Relaxed structures from a DFT study of gaseous MgH(NHMe); name: hydrido(methylamido)magnesium

They can include metastable forms and fragments. An ion may have rearranged or come apart. Learned potentials proposed many of the starting structures.

The neutral form of MgH(NHMe) (1 C, 5 H, 1 Mg and 1 N atoms, singlet), relaxed in ωB97X-D3(BJ):
8
pbc="F F F"
Mg -0.782 -0.921 1.482
H -1.929 -1.575 2.547
C 0.247 0.58 -0.928
N 0.49 -0.186 0.287
H 0.648 0.095 -1.83
H 0.67 1.594 -0.889
H -0.83 0.7 -1.095
H 1.486 -0.287 0.426

The cation of MgH(NHMe) (1 C, 5 H, 1 Mg and 1 N atoms, charge +1, doublet), relaxed in ωB97X-D3(BJ):
8
pbc="F F F"
Mg -0.875 -0.99 1.559
H -2.048 -1.615 2.547
C 0.247 0.599 -0.941
N 0.514 -0.158 0.245
H 0.727 0.11 -1.803
H 0.73 1.585 -0.863
H -0.82 0.717 -1.123
H 1.524 -0.248 0.38

The anion of MgH(NHMe) (1 C, 5 H, 1 Mg and 1 N atoms, charge -1, doublet), relaxed in ωB97X-D3(BJ):
8
pbc="F F F"
Mg -0.317 -1.051 1.794
H -2.103 -1.018 1.817
C 0.143 0.477 -0.813
N 0.687 -0.215 0.335
H 0.401 0.014 -1.784
H 0.445 1.539 -0.886
H -0.953 0.475 -0.756
H 1.697 -0.22 0.294
